Relaxed structures from a DFT study of an O vacancy near the interface of amorphous Al2O3 on amorphous InGaZn4O7

They can include metastable forms and reference structures, such as a clean host or a free molecule. Learned potentials proposed many of the starting structures, and made any amorphous part.

A periodic cell (Al104Ga22In22O309Zn88), relaxed in HSE06:
545
Lattice="11 11 0 -11 11 0 0 0 25.5228" pbc="T T T"
Zn 3.568 4.393 0.032
Al -7.382 12.347 0.032
Al 3.616 12.344 0.031
Zn 3.566 15.388 0.036
Zn 0.556 1.342 0.183
O -2.437 7.764 0.168
Zn 0.558 12.346 0.182
O -5.484 14.887 0.158
O 5.512 14.876 0.163
O -2.44 18.761 0.161
Al -0.31 4.589 0.329
Al -0.311 15.59 0.323
Zn 2.241 6.976 0.355
Zn -0.481 7.908 0.421
Zn -5.91 8.636 0.361
Zn 5.088 8.633 0.361
Zn 2.241 17.972 0.353
Zn -0.483 18.909 0.416
Ga -4.356 11.5 0.494
Ga 6.641 11.497 0.493
O -3.998 9.731 0.564
O 7 9.728 0.562
In -3.424 5.829 0.661
In -3.426 16.827 0.655
O -7.799 8.841 0.764
O 3.199 8.841 0.763
O 2.999 5.615 1.418
O -4.988 7.206 1.413
O 6.012 7.201 1.412
Zn -2.38 13.296 1.411
Zn 8.619 13.293 1.413
O 2.999 16.615 1.419
O -7.039 12.859 1.69
O 3.956 12.858 1.689
O -0.563 1.556 1.826
O -0.563 12.558 1.823
O -3.226 3.979 2.058
O -0.127 4.481 2.111
O 0.871 7.603 2.091
In -3.251 8.455 2.103
In 7.749 8.452 2.099
O -4.129 12.363 2.099
O 6.867 12.359 2.099
O -3.226 14.982 2.054
O -0.126 15.481 2.106
O 0.871 18.604 2.088
In -5.277 14.198 2.259
In 5.721 14.195 2.259
Zn 4.465 6.523 2.374
Zn 4.464 17.525 2.373
O -2.347 6.587 2.546
O -2.34 17.588 2.542
Zn 1.368 5.704 2.567
Zn -8.63 8.901 2.605
Zn 2.369 8.904 2.605
Zn 1.366 16.704 2.566
Zn -0.278 10.9 2.796
Zn 10.722 10.898 2.795
O -1.461 9.362 2.941
O -1.461 20.36 2.939
O -9.315 10.685 3.042
O 1.683 10.686 3.041
Ga -7.939 11.963 3.048
Ga 3.058 11.963 3.049
Zn 0.339 2.798 3.152
Zn 0.338 13.8 3.151
O 4.875 4.876 3.305
O 4.876 15.877 3.302
Zn -0.506 7.699 3.535
Zn -0.506 18.698 3.533
In -2.058 4.825 3.633
O -7.201 7.916 3.617
O 3.798 7.915 3.615
O -4.041 9.584 3.628
O 6.959 9.577 3.626
In -2.059 15.828 3.632
O 2.184 2.451 3.792
O -6.594 11.018 3.846
O 4.404 11.016 3.843
O 2.182 13.452 3.793
Zn -4.688 11.647 3.853
Zn 6.309 11.642 3.85
O 1.963 5.464 4.442
Zn -5.708 8.942 4.439
Zn 5.293 8.938 4.437
O -5.447 13.545 4.359
O 5.547 13.544 4.357
O 1.963 16.466 4.441
In 3.443 3.861 4.635
Ga -2.359 10.006 4.587
Ga 8.641 10.002 4.584
In 3.444 14.862 4.63
O -0.785 3.4 4.682
O -0.785 14.405 4.68
Zn -5.24 5.716 4.831
O -0.727 11.159 4.783
O 10.276 11.154 4.782
Zn -5.239 16.714 4.834
O 0.925 8.379 4.863
O 0.926 19.38 4.862
O -1.035 6.304 5.015
O -1.035 17.307 5.017
Zn 2.611 7.316 5.075
Zn 2.613 18.317 5.077
Zn -9.976 10.325 5.19
Zn 1.014 10.323 5.2
O -3.416 5.016 5.278
O 7.672 11.416 5.349
O -3.414 16.016 5.279
O -3.327 11.419 5.357
O -4.652 7.366 5.558
O 6.348 7.365 5.56
In 0.391 4.831 5.734
Zn -6.738 11.47 5.733
Zn 4.26 11.468 5.73
In 0.391 15.836 5.734
O -2.074 8.622 5.767
O -2.074 19.624 5.772
Ga -2.876 6.86 5.901
Zn -1.582 12.536 5.942
Zn 9.419 12.531 5.936
Ga -2.875 17.86 5.905
O -6.356 15.639 6.086
O 4.642 15.641 6.082
O -5.908 9.74 6.2
O 5.091 9.739 6.195
O -8.59 11.222 6.212
O 2.407 11.227 6.209
In -4.55 14.219 6.185
In 6.448 14.219 6.179
In -0.259 7.934 6.591
In -0.256 18.941 6.591
O 1.809 3.583 6.674
O 1.804 14.59 6.678
O 3.244 7.73 6.848
Zn -4.366 10.804 6.916
Zn 6.634 10.804 6.909
O 3.248 18.729 6.851
Zn 1.519 1.66 7.039
O -5.626 12.458 7.025
O 5.374 12.456 7.023
Zn 1.519 12.667 7.036
O -2.81 13.457 7.149
O 8.187 13.45 7.139
Zn -5.675 8.128 7.231
Zn 5.321 8.132 7.232
O 0.561 6.161 7.416
O 0.563 17.165 7.418
O 0.732 9.472 7.483
Zn -8.229 9.588 7.461
Zn 2.761 9.587 7.454
O 0.744 20.46 7.499
O -0.298 1.463 7.601
O -0.298 12.476 7.602
O -2.262 6.909 7.723
O -2.265 17.91 7.728
Zn 4.69 5.122 7.974
Zn 4.687 16.118 7.971
Zn 2.327 6.786 8.238
O 6.255 15.04 8.188
O -4.737 15.051 8.19
Zn 2.326 17.794 8.243
Zn -1.297 2.856 8.544
Ga 1.977 3.834 8.529
O -5.394 6.757 8.54
O 5.605 6.763 8.542
O -4.225 9.651 8.456
O 6.769 9.658 8.454
Ga 1.974 14.84 8.533
Zn 0.039 10.834 8.648
Zn -6.757 12.187 8.587
Zn 4.237 12.183 8.58
Zn -1.294 13.866 8.556
Zn 0.048 21.827 8.658
Zn -3.688 5.627 8.833
Zn -4.001 13.379 8.812
Zn 6.991 13.361 8.798
Zn -3.683 16.636 8.836
O -7.154 10.303 8.933
O 3.835 10.302 8.922
O -8.437 13.122 8.905
O 2.561 13.126 8.9
Zn -0.75 5.72 8.958
Zn -0.744 16.727 8.959
O 3.121 5.123 9.116
In -2.663 8.512 9.136
In 8.33 8.52 9.133
O 3.121 16.126 9.118
O -2.211 4.464 9.336
O 0.398 4.011 9.415
O 0.403 15.018 9.431
O -2.204 15.477 9.355
O -1.494 10.129 9.702
O 9.514 10.12 9.705
O 2.355 7.746 9.853
O -5.309 12.414 9.941
O 5.684 12.404 9.938
O 2.381 18.738 9.869
Zn -5.288 10.245 10.095
Zn 5.707 10.244 10.099
O 8.559 13.035 10.072
O -2.433 13.053 10.089
O -0.543 7.123 10.274
O -9.813 10.961 10.264
O 1.174 10.972 10.256
O -0.526 18.12 10.281
O -3.452 7.093 10.414
Zn -5.46 7.279 10.403
Zn 5.539 7.28 10.407
O -3.45 18.101 10.417
In -8.135 9.612 10.706
In 2.85 9.616 10.689
Ga -2.431 11.378 10.824
Ga 8.573 11.368 10.827
In -8.843 12.687 10.991
In 2.145 12.696 10.982
Ga -2.576 3.667 11.1
Ga 1.098 7.261 11.068
Ga -2.569 14.689 11.121
Ga 1.111 18.264 11.074
Zn 3.479 5.1 11.24
O 4.761 8.845 11.243
Zn 3.488 16.108 11.237
O -6.218 8.845 11.255
Zn 0.417 4.393 11.378
Zn -0.212 9.975 11.396
O -3.823 10.405 11.383
O 7.184 10.385 11.377
Ga -5.584 13.469 11.412
Ga 5.405 13.47 11.399
O -4.386 14.894 11.371
O 6.61 14.888 11.365
Zn 0.411 15.413 11.395
Zn -0.202 20.971 11.411
O -7.286 14.178 11.512
O 3.707 14.184 11.499
Zn -2.006 6.955 11.732
Zn -2.003 17.962 11.731
O -1.397 4.916 11.83
O -7.508 11.314 11.839
O 3.476 11.316 11.824
O 4.952 6.144 11.95
O -1.395 15.944 11.862
O 1.715 5.763 12.04
O -6.035 6.144 11.955
O 1.2 8.816 12.043
O 1.726 16.773 12.066
O 1.213 19.812 12.055
O 0.74 2.656 12.16
O -1.204 11.43 12.173
O 9.802 11.429 12.168
O 0.732 13.666 12.158
O -1.597 8.657 12.653
O -1.577 19.648 12.665
Zn -4.513 5.296 12.789
Zn -4.527 16.299 12.794
O -2.536 2.622 12.887
O -2.528 13.651 12.912
Zn 4.72 7.849 12.982
Zn -6.227 7.855 12.995
Zn -3.242 9.603 13.033
Zn 7.754 9.575 13.032
Ga -0.801 1.972 13.131
O -5.35 12.626 13.146
O 5.621 12.636 13.144
Ga -0.805 12.977 13.12
Al -6.861 11.538 13.434
Al 4.102 11.537 13.426
O -2.971 6.234 13.618
O -3.003 17.24 13.633
Zn 0.022 8.583 13.686
Zn 0.042 19.579 13.706
Zn -1.326 5.239 13.774
Zn -1.329 16.301 13.818
O 2.992 7.533 13.883
O 3.044 18.542 13.892
Al 1.977 6.076 14.04
Al 2.041 17.083 14.034
O -4.61 8.314 14.139
O 6.332 8.338 14.096
Ga -3.877 13.426 14.136
Ga 7.125 13.409 14.118
Zn 4.324 14.246 14.088
Zn -6.699 14.27 14.107
Zn 1.573 2.679 14.163
O 2.705 4.437 14.248
O 0.193 6.654 14.171
Zn 1.567 13.722 14.153
O 2.762 15.448 14.245
O -6.737 9.985 14.348
O 4.211 9.99 14.349
O -7.792 12.664 14.306
O 3.175 12.67 14.287
O 6.208 15.065 14.349
O 0.26 17.676 14.266
O 0.22 1.221 14.407
O -0.469 3.697 14.401
O 0.197 12.265 14.425
O -0.429 14.765 14.405
O -4.827 15.066 14.351
O -3.755 10.63 14.638
O 7.217 10.638 14.614
O 1.226 9.626 14.858
O 1.264 20.625 14.853
Al -3.344 7.32 14.983
Al -8.116 8.928 14.955
Al 2.844 8.914 14.952
Al -3.464 18.318 14.985
Al 5.785 9.773 15.249
Al -5.179 9.757 15.273
Al -10.618 10.995 15.566
Al 0.379 11.025 15.562
O -1.776 7.799 15.84
O -3.187 12.877 15.783
O 7.805 12.882 15.771
O -2.019 18.84 15.876
O 4.292 5.703 16.02
O 1.726 6.033 15.974
Al 0.06 6.746 16.003
O -1.254 10.41 15.985
O 9.726 10.418 15.961
Al -2.843 11.165 16.016
Al 8.137 11.175 15.983
O 4.405 16.705 16.029
O 1.888 17.028 16.012
Al -0.253 3.775 16.12
Al -0.218 14.793 16.122
Al -5.14 15.785 16.069
Al 5.93 15.774 16.06
Al 0.254 17.703 16.085
Al 2.914 4.465 16.158
O 4.593 14.244 16.164
O -6.411 14.262 16.186
Al 3.006 15.442 16.156
O -4.261 17.389 16.221
O 1.482 3.259 16.27
O -4.058 6.364 16.264
O 1.515 14.282 16.27
O -0.951 5.398 16.564
O -7.799 8.426 16.603
O 3.126 8.402 16.6
O -5.658 11.161 16.57
O 5.329 11.172 16.552
O -0.861 16.441 16.611
O -4.599 8.897 16.717
O 6.316 8.901 16.698
O -3.627 4.131 17.002
Al -1.045 8.951 16.993
O -3.593 15.176 16.964
Al -1.274 19.959 16.971
O -10.081 11.538 17.066
O 0.911 11.575 17.061
Al -6.157 12.786 17.118
Al 4.841 12.783 17.119
O 0.336 19.195 17.069
O -1.148 2.852 17.251
O -1.147 13.908 17.25
Al 3.464 6.525 17.412
Al 3.52 17.505 17.405
Al 1.615 2.003 17.54
Al -2.507 5.386 17.524
Al 1.632 13.025 17.539
Al 7.963 13.521 17.535
Al -3.035 13.552 17.523
Al -2.426 16.36 17.555
O 7.737 11.001 17.724
Al -4.563 7.48 17.832
Al 6.398 7.453 17.785
Al 1.812 8.657 17.797
O -3.254 11.016 17.751
Al 1.93 19.661 17.834
O 3.025 4.756 17.935
O -7.713 12.537 17.944
O 3.288 12.532 17.949
O 3.097 15.736 17.94
Al 6.076 10.239 17.969
Al -4.904 10.257 17.991
O 6.164 13.317 18.22
O -4.827 13.351 18.206
O -5.971 6.583 18.444
O 4.977 6.593 18.446
O -3.238 17.586 18.549
O -3.23 6.601 18.607
O 2.322 7.203 18.603
O 2.42 18.201 18.625
O -1.477 9.428 18.662
O -1.51 20.435 18.669
O -8.779 10.038 18.847
O 2.18 10.024 18.828
O 1.088 2.941 18.934
O 1.099 13.96 18.93
Al -0.813 3.077 19.1
O -1.846 4.573 19.079
O -5.008 8.837 19.093
O 6.007 8.819 19.081
O -2.2 12.907 19.081
O 8.782 12.893 19.097
Al -0.799 14.084 19.105
O -1.832 15.584 19.112
Al -2.051 11.145 19.237
Al 8.937 11.135 19.239
Al 3.31 11.313 19.234
O -5.909 11.145 19.328
O 5.07 11.108 19.316
Al -7.669 11.346 19.253
Al 2.492 4.192 19.488
Al 2.52 15.2 19.492
Al -5.269 14.105 19.718
Al 5.737 14.097 19.722
O -4.566 15.703 20.045
O -4.554 4.688 20.059
O 1.12 5.291 20.081
Al -5.805 5.935 20.08
Al 5.171 5.939 20.075
Al -1.005 8.498 20.072
O -7.064 14.116 20.099
O 3.944 14.115 20.11
O 1.141 16.302 20.071
Al -2.838 16.638 20.147
Al -0.996 19.514 20.065
Al -2.812 5.615 20.155
O 0.717 8.41 20.176
O 0.73 19.413 20.151
Al 2.005 6.962 20.329
O -0.332 11.259 20.265
O 10.673 11.251 20.263
Al 2.031 17.965 20.333
Al -9.82 10.149 20.424
Al 1.167 10.145 20.42
O -1.657 6.985 20.477
O -1.692 18.015 20.455
O 3.553 5.581 20.629
Al -5.954 8.645 20.577
Al 5.048 8.641 20.558
O -3.239 10.818 20.555
O 7.751 10.805 20.556
O 3.574 16.584 20.637
Al 6.095 11.335 20.84
O -8.555 11.426 20.789
O 2.445 11.406 20.78
O -0.481 3.028 20.942
Al -4.891 11.354 20.864
O -0.466 14.032 20.942
O -7.682 8.336 20.978
O 3.316 8.327 20.96
O -5.102 13.077 21.143
O 5.899 13.056 21.14
O -5.145 7.159 21.195
O 5.852 7.154 21.185
Al 0.561 4.353 21.426
Al 0.571 15.366 21.419
O -1.494 9.186 21.645
O -1.479 20.194 21.645
Al -0.26 1.426 21.665
O -5.7 9.994 21.658
O 5.3 9.982 21.655
Al -0.254 12.432 21.667
Al -6.751 13.637 21.841
Al 4.26 13.628 21.843
O 2.184 3.759 22.041
O -2.632 5.54 22.026
O 2.186 14.768 22.039
O -2.632 16.555 22.016
O 1.833 6.642 22.135
O 1.839 17.642 22.136
Al -1.975 7.289 22.194
Al -2.591 10.497 22.223
Al 8.4 10.488 22.225
Al -1.978 18.302 22.183
O -10.052 10.079 22.358
O 0.937 10.084 22.36
Al 3.276 5.336 22.5
O -1.762 12.135 22.526
O 9.232 12.127 22.522
Al 3.283 16.334 22.505
Al -8.654 11.325 22.578
Al 2.347 11.319 22.571
Al -8.019 8.066 22.745
Al 2.979 8.065 22.733
O 3.955 12.147 22.765
O -7.045 12.154 22.768
O -6.291 15.084 22.813
O 4.714 15.076 22.818
O 1.062 1.62 22.929
O 1.072 12.622 22.922
O -0.217 4.812 22.963
O -3.366 7.92 23.018
O 7.628 7.938 23.001
O -4.162 11.333 22.983
O 6.837 11.318 23
O -0.218 15.822 22.953
Al -5.025 7.211 23.085
Al 5.973 7.216 23.075
O -6.787 6.823 23.162
O 4.21 6.824 23.152
Al -2.047 4.58 23.343
O -0.564 7.494 23.27
Al -2.047 15.593 23.333
O -0.565 18.495 23.261
Al -0.388 9.308 23.365
Al -5.934 10.57 23.379
Al 5.068 10.565 23.376
O -3.445 14.386 23.395
O 7.555 14.376 23.404
Al -0.386 20.31 23.361
O -7.743 9.849 23.479
O 3.254 9.845 23.47
Al -3.101 12.667 23.543
Al 7.898 12.655 23.547
Al 0.821 6.359 23.648
Al 0.819 17.359 23.644
Al 1.643 3.268 23.767
Al 1.646 14.268 23.762
O -2.04 9.949 23.887
O 8.963 9.945 23.889
Al -4.961 15.22 23.995
Al 6.04 15.212 24.004
O 2.276 5.091 24.08
O -5.245 8.87 24.079
O 5.75 8.865 24.08
O 2.277 16.091 24.082
O -4.468 5.873 24.219
O 1.941 7.869 24.208
O -4.464 16.88 24.207
O 1.938 18.871 24.21
Al -3.301 8.889 24.547
Al 7.696 8.891 24.544
O -7.992 13.736 24.762
O 3.008 13.734 24.76
Al -8.882 9.572 24.993
Al 2.118 9.57 24.988
O 0.389 3.166 25.091
O -1.924 4.746 25.122
O 0.297 9.534 25.073
O -5.952 11.414 25.074
O 5.044 11.41 25.074
O 0.387 14.167 25.082
O -1.924 15.749 25.114
O 0.298 20.538 25.072
O -2.987 12.477 25.265
O 8.017 12.47 25.27
O 0.347 6.156 25.415
O 0.345 17.158 25.411
O -8.826 11.32 25.495
O 2.171 11.318 25.491
